Relaxed surfaces of CdZn7Se8 (F-43m)

Miller indices refer to the conventional cell with roughly a = 11.6 Å. A slab's termination, or an adsorbate's site, needn't be the most stable one. Unless it was free, the lattice is the bulk crystal's, which may come from another functional.

A (110) slab with H added as an adsorbate (2 Cd, 1 H, 16 Se and 14 Zn atoms, net moment 1 μB), relaxed in r2SCAN with the first 16 atoms held:
33
Lattice="8.0974 0 0 0 11.4515 0 0 0 20.5473" pbc="T T F"
Se 1.91 4.038 5.812
Se 6.187 4.038 5.812
Se 2.023 9.885 5.882
Se 6.074 9.885 5.882
Cd 4.049 5.313 6.328
Zn 0 11.017 6.449
Zn 0 5.266 6.472
Zn 4.049 11 6.475
Se 0 1.498 7.87
Se 4.049 1.432 7.965
Zn 2.031 2.863 7.971
Zn 6.067 2.863 7.971
Se 0 7.158 7.963
Zn 2.018 8.589 7.958
Zn 6.08 8.589 7.958
Se 4.049 7.224 8.059
Se 6.083 4.335 9.947
Se 2.045 4.352 9.948
Zn 8.097 5.779 10.018
Se 2.092 9.963 10.022
Se 5.987 9.957 9.995
Zn 4.052 0.036 10.056
Zn 4.086 5.795 10.086
Cd 8.074 0.105 10.182
Zn 2.034 2.558 11.545
Zn 2.127 8.113 11.542
Zn 6.072 2.549 11.556
Zn 6.043 8.337 11.798
Se 4.051 1.383 12.087
Se 0.103 6.975 12.146
Se 4.114 6.98 12.2
Se 0.008 1.588 12.354
H 7.002 8.965 12.948

A (110) slab with H added as an adsorbate (2 Cd, 1 H, 16 Se and 14 Zn atoms, net moment 1 μB), relaxed in r2SCAN with the first 16 atoms held:
33
Lattice="8.0974 0 0 0 11.4515 0 0 0 20.5473" pbc="T T F"
Se 0 1.426 5.794
Se 4.049 6.94 5.921
Se 4.049 1.304 5.983
Se 0 7.014 5.979
Zn 2.02 2.453 6.507
Zn 6.077 2.453 6.507
Zn 2.057 8.088 6.546
Zn 6.04 8.088 6.546
Cd 0 0 8.059
Zn 4.049 0.009 8.059
Se 2.025 4.294 8.059
Se 6.072 4.294 8.059
Zn 0 5.726 8.059
Zn 4.049 5.717 8.059
Se 2.119 9.953 8.059
Se 5.979 9.953 8.059
Se 4.041 1.456 10.048
Se 4.058 7.224 10.009
Se 0.013 7.176 10.089
Zn 6.073 8.629 10.133
Se 8.092 1.51 10.2
Zn 2.036 2.922 10.173
Zn 6.044 2.921 10.181
Zn 2.052 8.646 10.16
Zn -0.001 5.313 11.608
Zn 0.067 11.049 11.637
Cd 4.051 5.348 11.77
Zn 4.049 11.264 11.842
Se 2.088 9.93 12.211
Se 6.162 9.875 12.236
Se 1.905 4.087 12.308
Se 6.194 4.086 12.314
H 4.943 0.422 13.054

A (110) slab with H added as an adsorbate (2 Cd, 1 H, 16 Se and 14 Zn atoms, net moment 1 μB), relaxed in r2SCAN with the first 16 atoms held:
33
Lattice="8.0974 0 0 0 11.4515 0 0 0 20.5473" pbc="T T F"
Se 0 1.426 5.794
Se 4.049 6.94 5.921
Se 4.049 1.304 5.983
Se 0 7.014 5.979
Zn 2.02 2.453 6.507
Zn 6.077 2.453 6.507
Zn 2.057 8.088 6.546
Zn 6.04 8.088 6.546
Cd 0 0 8.059
Zn 4.049 0.009 8.059
Se 2.025 4.294 8.059
Se 6.072 4.294 8.059
Zn 0 5.726 8.059
Zn 4.049 5.717 8.059
Se 2.119 9.953 8.059
Se 5.979 9.953 8.059
Se 4.035 7.18 10.016
Se 4.057 1.469 10.062
Zn 6.054 2.941 10.142
Se 8.089 7.154 10.09
Zn 2.032 8.601 10.149
Se 0.017 1.554 10.198
Zn 2.078 2.967 10.174
Zn 6.036 8.598 10.158
Zn 0.084 5.311 11.623
Zn 4.046 11.051 11.571
Zn 8.09 11.063 11.602
Cd 4.116 5.601 12.121
Se 2.02 9.934 12.184
Se 6.067 9.933 12.191
Se 6.297 4.025 12.322
Se 2.021 4.129 12.294
H 5.284 6.35 13.237

A (110) slab with H added as an adsorbate (2 Cd, 1 H, 16 Se and 14 Zn atoms), relaxed in r2SCAN with the first 16 atoms held:
33
Lattice="8.0974 0 0 0 11.4515 0 0 0 20.5473" pbc="T T F"
Se 1.91 4.038 5.812
Se 6.187 4.038 5.812
Se 2.023 9.885 5.882
Se 6.074 9.885 5.882
Cd 4.049 5.313 6.328
Zn 0 11.017 6.449
Zn 0 5.266 6.472
Zn 4.049 11 6.475
Se 0 1.498 7.87
Se 4.049 1.432 7.965
Zn 2.031 2.863 7.971
Zn 6.067 2.863 7.971
Se 0 7.158 7.963
Zn 2.018 8.589 7.958
Zn 6.08 8.589 7.958
Se 4.049 7.224 8.059
Zn 0 5.671 9.924
Se 2.042 4.314 9.972
Se 6.055 4.316 9.973
Se 2.107 9.982 10.026
Se 5.991 9.977 10.03
Zn 4.052 0.08 10.057
Zn 4.048 5.788 10.088
Cd 8.095 0.149 10.205
Zn 2.029 2.53 11.588
Zn 6.067 2.531 11.588
Zn 2.291 8.24 11.64
Zn 5.801 8.247 11.661
Se 0.001 7.252 11.913
Se 4.049 1.372 12.133
Se 4.043 6.837 12.33
Se 0 1.59 12.419
H 0.015 6.25 12.995

A (110) slab (2 Cd, 16 Se and 14 Zn atoms), relaxed in HSE06+D4 with the first 16 atoms held:
32
Lattice="8.0974 0 0 0 11.4515 0 0 0 20.5473" pbc="T T F"
Se 1.91 4.038 5.812
Se 6.187 4.038 5.812
Se 2.023 9.885 5.882
Se 6.074 9.885 5.882
Cd 4.049 5.313 6.328
Zn 0 11.017 6.449
Zn 0 5.266 6.472
Zn 4.049 11 6.475
Se 0 1.498 7.87
Se 4.049 1.432 7.965
Zn 2.031 2.863 7.971
Zn 6.067 2.863 7.971
Se 0 7.158 7.963
Zn 2.018 8.589 7.958
Zn 6.08 8.589 7.958
Se 4.049 7.224 8.059
Se 2.027 4.346 9.928
Se 6.071 4.346 9.928
Zn 0 5.777 10.036
Se 2.096 9.988 9.99
Se 6.001 9.988 9.99
Zn 4.049 0.052 10.051
Zn 4.049 5.774 10.074
Cd 0 0.115 10.151
Zn 2.031 2.571 11.542
Zn 6.066 2.571 11.542
Zn 2.052 8.149 11.521
Zn 6.045 8.149 11.521
Se 4.049 1.393 12.083
Se 0 7.05 12.103
Se 4.049 6.998 12.175
Se 0 1.575 12.321

A (110) slab with H added as an adsorbate (2 Cd, 1 H, 16 Se and 14 Zn atoms, net moment 1 μB), relaxed in HSE06+D4 with the first 16 atoms held:
33
Lattice="8.0974 0 0 0 11.4515 0 0 0 20.5473" pbc="T T F"
Se 1.91 4.038 5.812
Se 6.187 4.038 5.812
Se 2.023 9.885 5.882
Se 6.074 9.885 5.882
Cd 4.049 5.313 6.328
Zn 0 11.017 6.449
Zn 0 5.266 6.472
Zn 4.049 11 6.475
Se 0 1.498 7.87
Se 4.049 1.432 7.965
Zn 2.031 2.863 7.971
Zn 6.067 2.863 7.971
Se 0 7.158 7.963
Zn 2.018 8.589 7.958
Zn 6.08 8.589 7.958
Se 4.049 7.224 8.059
Se 6.08 4.341 9.934
Se 2.045 4.357 9.932
Zn 4.053 0.041 10.043
Zn 8.095 5.775 10.003
Se 2.093 9.972 10.006
Se 5.993 9.973 9.976
Zn 4.083 5.795 10.075
Cd 8.081 0.101 10.156
Zn 2.042 2.571 11.536
Zn 6.071 2.559 11.547
Zn 2.131 8.13 11.535
Zn 6 8.369 11.782
Se 4.053 1.381 12.077
Se 0.12 6.963 12.145
Se 4.106 6.975 12.192
Se 0.012 1.576 12.317
H 7.113 8.814 12.912

A (110) slab (3 Cd, 24 Se and 21 Zn atoms), relaxed in r2SCAN+rVV10 with the first 16 atoms held:
48
Lattice="8.0602 0 0 0 11.3989 0 0 0 24.55" pbc="T T F"
Se 4.03 7.191 11.22
Se 4.03 1.425 11.314
Zn 2.022 2.85 11.308
Zn 6.039 2.85 11.308
Se 0 7.125 11.316
Zn 2.008 8.549 11.321
Zn 6.052 8.549 11.321
Se 0 1.492 11.41
Zn 4.03 0 13.33
Se 1.92 4.208 13.33
Se 6.14 4.208 13.33
Zn 0 5.709 13.33
Cd 4.03 5.699 13.33
Se 2.014 9.973 13.33
Se 6.046 9.973 13.33
Zn 0 11.39 13.33
Se 0 1.591 6.934
Se 4.03 6.967 7.113
Se 4.03 1.375 7.211
Se 0 7.013 7.192
Zn 2.022 2.551 7.753
Zn 6.038 2.551 7.753
Zn 2.042 8.099 7.79
Zn 6.018 8.099 7.79
Cd 0 0.136 9.118
Zn 4.03 0.043 9.247
Zn 4.03 5.746 9.212
Zn 0 5.742 9.258
Se 2.085 9.947 9.307
Se 5.975 9.947 9.307
Se 2.019 4.327 9.36
Se 6.042 4.327 9.36
Se 4.03 1.437 15.322
Se 0 1.496 15.262
Se 0 7.185 15.295
Zn 2.015 2.877 15.402
Zn 6.045 2.877 15.402
Se 4.03 7.233 15.437
Zn 2.01 8.624 15.435
Zn 6.05 8.624 15.435
Zn 0 5.317 16.799
Zn 4.03 5.317 16.855
Zn 4.03 10.993 16.855
Cd 0 11.038 17.02
Se 2.009 4.194 17.441
Se 6.051 4.194 17.441
Se 2.133 9.772 17.573
Se 5.927 9.772 17.573

A (100) slab (2 Cd, 16 Se and 14 Zn atoms), relaxed in r2SCAN+rVV10:
32
Lattice="8.0602 0 0 0 8.0602 0 0 0 25.7789" pbc="T T F"
Zn 6 2.096 8.407
Se 0.183 2.152 8.357
Se 7.877 5.908 8.357
Zn 2.061 5.965 8.407
Se 3.772 2.009 8.67
Se 4.288 6.051 8.67
Cd 0 0 9.897
Zn 0 4.03 9.967
Zn 4.03 0 10.119
Zn 4.03 4.03 10.103
Se 6.013 0.021 11.542
Se 6.084 4.006 11.46
Se 1.976 4.055 11.46
Se 2.048 8.039 11.542
Zn 1.994 2.036 12.859
Zn 6.067 2.036 12.92
Zn 1.994 6.024 12.92
Zn 6.066 6.024 12.859
Se 4.009 1.982 14.237
Se 4.051 6.078 14.237
Se 0.024 2.054 14.319
Se 8.036 6.006 14.319
Zn 0 0 15.676
Zn 4.03 0 15.66
Zn 0 4.03 15.812
Cd 4.03 4.03 15.882
Se 6.039 0.258 17.108
Se 2.021 7.802 17.108
Zn 1.934 1.969 17.371
Se 6.182 3.847 17.422
Se 1.878 4.213 17.422
Zn 6.126 6.091 17.371
